Relaxed surfaces of CsO6Ba6 (Cmcm)

Miller indices refer to the conventional cell with roughly a = 5.5 Å, b = 48.5 Å, c = 5.5 Å. A slab's termination, or an adsorbate's site, needn't be the most stable one. Unless it was free, the lattice is the bulk crystal's, which may come from another functional.

A (010) slab (12 Ba, 2 Cs and 12 O atoms), relaxed in r2SCAN+rVV10:
26
Lattice="5.4659 0 0 0 5.4678 0 0 0 36.8784" pbc="T T F"
Cs 1.366 0 8.156
O 1.366 0 11.484
Ba 4.099 0 11.52
Ba 1.366 2.734 11.506
O 4.099 2.734 11.785
O 1.366 2.734 14.146
Ba 1.366 0 14.232
O 4.099 0 14.198
Ba 4.099 2.734 14.304
O 1.366 0 17.045
Ba 1.366 2.734 17.038
Ba 4.099 0 17.059
O 4.099 2.734 17.18
O 1.366 2.734 19.699
Ba 1.366 0 19.819
O 4.099 0 19.833
Ba 4.099 2.734 19.84
Ba 4.099 0 22.646
Ba 1.366 2.734 22.575
O 1.366 0 22.68
O 4.099 2.734 22.732
O 1.366 2.734 25.093
Ba 1.366 0 25.359
O 4.099 0 25.394
Ba 4.099 2.734 25.372
Cs 4.099 0 28.723

A (041) slab (36 Ba, 6 Cs and 36 O atoms), relaxed in r2SCAN+rVV10 with the first 52 atoms held:
78
Lattice="5.4678 0 0 -2.7339 26.5214 0 0 0 34.5359" pbc="T T F"
O 0 20.918 12.814
Ba 2.734 21.001 12.776
O 0 0.694 12.964
Ba 2.734 0.712 12.956
Ba 0 6.869 13.17
O 2.734 6.637 13.275
Ba 0 18.515 13.901
O 2.734 18.526 13.896
Ba 2.734 24.7 14.102
O 0 24.805 14.055
Ba 2.734 4.336 14.316
O 0 4.437 14.27
Cs 0 11.028 14.288
Ba 0 22.185 15.24
Cs 2.734 15.494 15.268
O 2.734 22.084 15.285
O 2.734 1.717 15.501
Ba 0 1.821 15.454
O 0 7.995 15.66
Ba 2.734 8.007 15.655
O 0 19.884 16.281
Ba 2.734 19.652 16.386
Ba 0 25.81 16.6
O 2.734 25.828 16.592
O 2.734 5.604 16.742
Ba 0 5.52 16.78
O 0 23.171 17.794
Ba 2.734 23.254 17.756
O 0 2.947 17.944
Ba 2.734 2.965 17.936
Ba 0 9.122 18.15
O 2.734 8.89 18.255
Ba 0 20.768 18.881
O 2.734 20.779 18.876
O 2.734 0.536 19.035
Ba 0 0.432 19.082
Ba 2.734 6.589 19.296
O 0 6.69 19.25
Cs 0 13.281 19.268
Cs 2.734 17.747 20.248
Ba 0 24.438 20.22
O 2.734 24.337 20.265
Ba 0 4.074 20.434
O 2.734 3.97 20.481
O 0 10.248 20.64
Ba 2.734 10.26 20.635
O 0 22.137 21.261
Ba 2.734 21.905 21.366
Ba 2.734 1.541 21.58
O 0 1.559 21.572
O 2.734 7.857 21.722
Ba 0 7.773 21.76
Ba 0 4.405 8.289
O 2.734 4.306 8.555
Ba 2.734 1.967 9.339
Cs 0 8.616 9.265
O 0 2.114 9.459
O 0 5.704 10.521
Ba 2.734 26.032 10.512
Ba 2.734 5.684 10.669
O 0 25.969 10.664
Ba 0 23.538 11.616
O 2.734 3.222 11.733
Ba 0 3.214 11.834
O 2.734 23.621 11.759
Ba 2.734 25.56 22.702
O 0 5.154 22.777
O 0 25.552 22.803
Ba 2.734 5.236 22.92
O 2.734 2.805 23.872
Ba 0 23.09 23.867
Ba 0 2.743 24.024
O 2.734 23.07 24.015
O 0 0.139 25.077
Ba 2.734 0.286 25.196
Cs 2.734 20.159 25.271
O 0 24.469 25.981
Ba 2.734 24.37 26.247

A (130) slab (36 Ba, 6 Cs and 36 O atoms), relaxed in r2SCAN+rVV10 with the first 48 atoms held:
78
Lattice="5.4659 0 0 0 25.5176 0 0 0 34.847" pbc="T T F"
O 4.099 20.571 12.692
Ba 1.366 20.718 12.742
Ba 1.366 3.981 12.836
O 4.099 4.026 12.851
Cs 4.099 14.055 13.368
Ba 4.099 23.314 13.623
O 1.366 6.554 13.709
Ba 4.099 6.554 13.709
O 1.366 23.44 13.666
Ba 1.366 17.206 14.437
O 4.099 17.206 14.437
O 4.099 0.32 14.48
Ba 1.366 0.446 14.523
Cs 1.366 9.705 14.779
O 1.366 19.734 15.295
Ba 4.099 19.779 15.311
Ba 4.099 3.043 15.404
O 1.366 3.189 15.454
O 4.099 5.434 16.216
Ba 1.366 22.452 16.218
O 4.099 22.454 16.219
Ba 1.366 5.687 16.302
Ba 4.099 16.316 17.022
O 1.366 16.569 17.108
O 1.366 25.067 17.105
Ba 4.099 25.068 17.106
O 4.099 18.814 17.87
Ba 1.366 18.96 17.92
Ba 1.366 2.224 18.013
O 4.099 2.269 18.029
Cs 4.099 12.297 18.545
Ba 4.099 21.556 18.801
O 1.366 21.683 18.844
O 1.366 4.796 18.886
Ba 4.099 4.797 18.887
Ba 1.366 15.449 19.615
O 4.099 15.449 19.615
O 4.099 24.08 19.658
Ba 1.366 24.207 19.701
Cs 1.366 7.948 19.956
O 1.366 17.977 20.473
Ba 4.099 18.021 20.488
Ba 4.099 1.285 20.582
O 1.366 1.432 20.632
O 4.099 3.677 21.394
Ba 1.366 20.695 21.396
O 4.099 20.696 21.396
Ba 1.366 3.929 21.479
Cs 4.099 17.44 7.122
Ba 1.366 19.169 9.428
O 4.099 19.171 9.445
Ba 4.099 21.674 10.128
O 1.366 21.591 10.277
Ba 1.366 24.277 11.068
O 4.099 24.261 11.194
Ba 4.099 18.076 11.818
O 1.366 18.333 11.818
Ba 4.099 1.333 11.926
O 1.366 1.276 12.068
O 1.366 14.985 22.09
Ba 4.099 14.708 22.191
Ba 4.099 23.293 22.282
O 1.366 23.295 22.409
O 4.099 17.121 22.944
Ba 1.366 17.218 23.126
Ba 1.366 0.402 23.176
O 4.099 0.4 23.244
O 1.366 19.955 23.865
Ba 4.099 19.814 23.972
Ba 4.099 2.978 24.069
O 1.366 3.051 24.223
O 4.099 22.313 24.688
Ba 1.366 22.385 24.885
Cs 1.366 6.02 25.181
O 1.366 25.134 25.664
Ba 4.099 24.946 25.765
O 4.099 1.838 26.311
Ba 1.366 1.976 26.583

A (110) slab (24 Ba, 4 Cs and 24 O atoms), relaxed in r2SCAN+rVV10:
52
Lattice="5.4659 0 0 0 24.3177 0 0 0 26.9361" pbc="T T F"
Ba 4.099 2.492 8.094
O 1.366 2.58 8.375
Ba 1.366 5.078 8.648
Cs 1.366 10.456 8.609
O 4.099 4.951 8.782
Ba 4.099 7.517 9.248
O 1.366 7.694 9.373
Ba 4.099 18.026 9.798
O 1.366 18.195 10.068
Ba 1.366 20.672 10.151
O 4.099 20.537 10.287
O 4.099 1.654 10.475
Ba 4.099 23.256 10.548
Ba 1.366 1.685 10.701
O 1.366 23.352 10.852
O 1.366 4.64 11.305
Ba 4.099 4.376 11.377
O 4.099 6.917 11.636
Ba 1.366 7.227 11.858
Cs 4.099 14.104 11.905
O 4.099 17.509 12.272
Ba 1.366 17.531 12.447
O 1.366 20.225 12.797
Ba 4.099 20.237 12.904
O 4.099 22.96 13.096
Ba 1.366 22.982 13.324
Ba 4.099 1.336 13.612
O 1.366 1.358 13.841
Ba 1.366 4.081 14.032
O 4.099 4.092 14.139
Ba 4.099 6.786 14.489
O 1.366 6.809 14.665
Cs 1.366 10.213 15.031
Ba 4.099 17.091 15.079
O 1.366 17.401 15.3
O 4.099 19.678 15.631
Ba 1.366 19.941 15.56
O 4.099 0.966 16.084
Ba 4.099 22.633 16.235
Ba 1.366 1.061 16.389
O 1.366 22.664 16.461
O 1.366 3.78 16.649
Ba 4.099 3.646 16.786
O 4.099 6.122 16.868
Ba 1.366 6.292 17.138
O 4.099 16.623 17.563
Ba 1.366 16.801 17.688
O 1.366 19.366 18.154
Cs 4.099 13.862 18.327
Ba 4.099 19.239 18.288
O 4.099 21.737 18.561
Ba 1.366 21.826 18.842
